Relaxed surfaces of Ba3BPO3 (P63/mmc)

Miller indices refer to the conventional cell with roughly a = 5.5 Å, c = 13.5 Å. A slab's termination, or an adsorbate's site, needn't be the most stable one. Unless it was free, the lattice is the bulk crystal's, which may come from another functional.

A (10-12) slab (6 B, 18 Ba, 18 O and 6 P atoms), relaxed in r2SCAN:
48
Lattice="5.5147 0 0 0 16.6312 0 0 0 27.5289" pbc="T T F"
O 2.757 2.512 7.896
Ba 0 3.013 8.111
Ba 0 8.047 8.378
B 2.757 1.822 9.067
Ba 0 15.788 9.479
O 1.542 1.463 9.694
O 3.973 1.463 9.694
O 1.538 9.427 9.756
O 3.977 9.427 9.756
P 0 5.523 10.022
P 2.757 13.842 10.067
Ba 0 11.732 10.26
B 2.757 9.131 10.359
O 2.757 8.488 11.59
Ba 0 2.603 11.749
Ba 2.757 0.07 11.827
Ba 2.757 5.746 11.806
Ba 0 8.395 11.946
O 0 16.546 11.968
B 0 15.768 13.126
Ba 2.757 13.165 13.205
O 1.202 15.388 13.692
O 4.312 15.388 13.692
P 2.757 2.83 13.764
O 1.202 6.903 13.837
O 4.312 6.903 13.837
P 0 11.145 13.764
Ba 2.757 9.126 14.324
B 0 6.523 14.403
O 0 5.745 15.561
Ba 0 13.895 15.583
Ba 2.757 5.59 15.702
Ba 2.757 16.545 15.723
Ba 0 3.056 15.78
O 2.757 13.803 15.939
B 2.757 13.16 17.17
Ba 0 10.559 17.269
P 0 0.136 17.507
P 2.757 8.449 17.462
O 1.542 4.197 17.835
O 3.973 4.197 17.835
O 1.538 12.864 17.773
O 3.977 12.864 17.773
Ba 0 6.503 18.05
B 2.757 3.837 18.462
Ba 0 14.244 19.151
Ba 0 2.647 19.418
O 2.757 3.148 19.633

A (10-12) slab (6 B, 18 Ba, 18 O and 6 P atoms), relaxed in r2SCAN with the first 22 atoms held:
48
Lattice="5.5147 0 0 0 16.6312 0 0 0 27.6505" pbc="T T F"
O 0 5.734 11.763
Ba 2.757 16.53 11.81
Ba 2.757 5.616 11.931
Ba 0 13.932 11.931
Ba 0 3.018 12.053
O 2.757 13.814 12.099
B 2.757 13.018 13.234
Ba 0 10.419 13.356
O 1.556 12.619 13.802
O 3.959 12.619 13.802
P 0 0.087 13.886
P 2.757 8.403 13.886
O 1.556 4.186 13.97
O 3.959 4.186 13.97
Ba 0 6.386 14.416
B 2.757 3.788 14.538
O 2.757 2.991 15.673
Ba 0 13.787 15.719
Ba 0 2.873 15.841
Ba 2.757 11.189 15.841
Ba 2.757 0.275 15.962
O 0 11.071 16.009
Ba 2.757 16.553 7.993
Ba 0 2.622 8.099
O 0 0.129 8.165
Ba 2.757 5.898 8.231
B 0 15.805 9.199
P 2.757 2.78 9.692
Ba 2.757 12.866 9.653
O 1.216 15.355 9.684
O 4.299 15.355 9.684
O 1.214 6.749 9.953
O 4.301 6.749 9.953
P 0 11.165 10.148
B 0 6.431 10.553
Ba 2.757 9.056 10.688
B 0 9.999 16.917
O 1.209 9.503 17.301
O 4.306 9.503 17.301
P 2.757 14.207 17.316
P 0 5.378 17.617
Ba 2.757 7.727 17.665
O 1.214 1.379 17.927
O 4.301 1.379 17.927
Ba 2.757 3.596 18.261
B 0 0.999 18.548
Ba 2.757 16.353 19.546
O 0 0.285 19.699

A (11-24) slab (10 B, 30 Ba, 30 O and 10 P atoms), relaxed in r2SCAN:
80
Lattice="9.5517 0 0 0 17.5217 0 0 0 26.2368" pbc="T T F"
Ba 3.996 4.897 7.186
Ba 5.556 13.658 7.186
O 2.254 3.297 7.811
O 7.298 12.057 7.811
B 3.036 2.666 8.771
B 6.515 11.427 8.771
O 4.382 2.977 8.864
O 5.169 11.738 8.864
Ba 0.037 2.854 9.044
Ba 9.515 11.615 9.044
P 5.089 6.78 9.156
P 4.462 15.541 9.156
O 2.428 1.787 9.657
O 7.123 10.548 9.657
Ba 7.951 7.896 9.81
Ba 1.601 16.656 9.81
O 7.341 1.777 10.069
O 2.211 10.538 10.069
Ba 6.237 4.123 10.421
Ba 3.315 12.884 10.421
Ba 4.871 0.786 10.634
Ba 4.68 9.546 10.634
B 8.011 0.936 10.932
O 9.405 0.901 10.899
O 0.147 9.662 10.899
B 1.54 9.697 10.932
P 9.464 5.2 11.123
P 0.088 13.961 11.123
O 7.318 0.13 11.823
Ba 3.155 6.32 11.847
O 2.234 8.891 11.823
Ba 6.396 15.081 11.847
O 7.003 8.639 12.148
O 2.549 17.399 12.148
Ba 1.705 2.434 12.284
Ba 7.847 11.194 12.284
P 4.776 3.554 13.118
Ba 0.001 7.934 13.118
O 4.911 7.934 13.118
B 6.288 7.934 13.118
P 4.776 12.315 13.118
Ba -0.001 16.695 13.118
B 3.264 16.695 13.118
O 4.64 16.695 13.118
Ba 7.847 4.674 13.953
Ba 1.705 13.435 13.953
O 7.003 7.23 14.089
O 2.549 15.991 14.089
Ba 6.396 0.787 14.39
O 2.234 6.977 14.414
Ba 3.155 9.548 14.39
O 7.318 15.738 14.414
P 0.088 1.907 15.114
P 9.464 10.668 15.114
O 0.147 6.207 15.337
B 1.54 6.172 15.305
B 8.011 14.933 15.305
O 9.405 14.968 15.337
Ba 4.68 6.322 15.603
Ba 4.871 15.083 15.603
Ba 3.315 2.984 15.816
Ba 6.237 11.745 15.816
O 2.211 5.331 16.168
O 7.341 14.091 16.168
Ba 7.951 7.973 16.427
Ba 1.601 16.734 16.427
O 7.123 5.32 16.58
O 2.428 14.081 16.58
P 4.462 0.328 17.08
P 5.089 9.089 17.08
Ba 9.515 4.253 17.192
Ba 0.037 13.014 17.192
O 5.169 4.131 17.373
O 4.382 12.891 17.373
B 6.515 4.442 17.466
B 3.036 13.203 17.466
O 7.298 3.811 18.426
O 2.254 12.572 18.426
Ba 5.556 2.21 19.051
Ba 3.996 10.971 19.051

A (0001) slab (2 B, 6 Ba, 6 O and 2 P atoms), relaxed in r2SCAN with the first 7 atoms held:
16
Lattice="5.5147 0 0 -2.7573 4.7758 0 0 0 27.3574" pbc="T T F"
P 0 0 11.304
Ba 0 3.184 12.65
Ba 0 0 14.707
O 2.757 0.205 14.707
B 2.757 1.592 14.707
O 1.556 2.285 14.707
O 3.959 2.285 14.707
Ba 0 0 7.587
O -1.193 2.495 7.977
O 1.193 2.495 7.977
B 0 3.184 7.986
O 0 4.562 7.977
Ba 2.757 1.592 9.727
Ba 0 3.184 16.656
P 0 0 18.305
Ba 2.757 1.592 19.382

A (10-10) slab (6 B, 18 Ba, 18 O and 6 P atoms), relaxed in r2SCAN:
48
Lattice="5.5147 0 0 0 13.6148 0 0 0 29.9226" pbc="T T F"
O 4.514 9.989 7.889
Ba 5.198 7.603 8.348
B 5.347 10.513 8.827
Ba 0.174 0.619 8.945
O 0.379 11.756 8.909
O 0.117 9.654 9.922
Ba 2.674 10.411 9.963
Ba 2.854 3.53 10.145
P 2.707 6.883 10.134
O 0.104 3.015 10.253
P 2.938 0.137 10.466
B 0.093 3.312 11.601
Ba 0.042 8.068 11.919
Ba 0.047 12.146 11.869
O 1.29 3.45 12.314
O 4.405 3.49 12.296
O 4.003 10.184 12.648
O 1.602 10.153 12.681
Ba 2.815 5.493 13.298
B 2.812 10.139 13.35
Ba 2.831 1.365 13.356
O 2.83 10.085 14.743
Ba 0.067 3.426 14.825
P 0.059 6.798 14.924
P 0.08 13.606 14.925
Ba 0.067 10.17 15.024
O 2.83 3.511 15.106
B 2.812 3.458 16.5
Ba 2.831 12.231 16.494
Ba 2.816 8.103 16.552
O 1.602 3.443 17.168
O 4.003 3.413 17.202
O 1.29 10.146 17.535
O 4.405 10.106 17.554
Ba 0.042 5.528 17.931
Ba 0.047 1.45 17.98
B 0.093 10.284 18.248
P 2.938 13.46 19.383
O 0.104 10.581 19.597
P 2.708 6.713 19.715
Ba 2.854 10.066 19.705
Ba 2.674 3.185 19.886
O 0.117 3.943 19.928
O 0.378 1.84 20.94
Ba 0.174 12.977 20.904
B 5.347 3.083 21.022
Ba 5.198 5.993 21.502
O 4.513 3.606 21.96

A (0001) slab (6 B, 18 Ba, 18 O and 6 P atoms), relaxed in r2SCAN with the first 21 atoms held:
48
Lattice="9.5517 0 0 4.7758 8.272 0 0 0 29.4148" pbc="T T F"
Ba 0 0 12.65
O 4.981 0 12.65
B 6.368 0 12.65
O 7.061 1.201 12.65
O 2.285 1.556 12.65
B 1.592 2.757 12.65
Ba 4.776 2.757 12.65
O 9.757 2.757 12.65
O 2.285 3.959 12.65
O 7.061 4.313 12.65
O 4.981 5.515 12.65
B 6.368 5.515 12.65
Ba 9.552 5.515 12.65
O 7.061 6.716 12.65
O 11.837 7.071 12.65
Ba 3.184 0 14.707
Ba 7.96 2.757 14.707
Ba 3.184 5.515 14.707
P 0 0 16.054
P 4.776 2.757 16.054
P 9.552 5.515 16.054
Ba 6.368 0 8.206
Ba 6.368 5.515 8.206
P 5.147 2.757 9.331
P 9.366 5.836 9.331
P 4.59 7.951 9.331
Ba 3.093 0.157 10.529
Ba 8.141 2.757 10.529
Ba 3.093 5.357 10.529
Ba 6.368 0 17.258
Ba 6.368 5.515 17.258
Ba 1.592 2.757 17.387
O 4.504 0.103 19.135
O 7.389 1.562 19.135
O 7.389 3.952 19.135
O 4.504 5.412 19.135
O 11.986 6.607 19.135
O 7.21 7.18 19.135
B 3.145 0.067 19.285
Ba 4.998 2.757 19.323
B 8.037 2.757 19.285
B 3.145 5.448 19.285
Ba 9.441 5.707 19.323
Ba 4.665 8.08 19.323
O 2.463 1.248 19.634
O 9.401 2.757 19.634
O 2.463 4.266 19.634
Ba 1.592 2.757 21.274
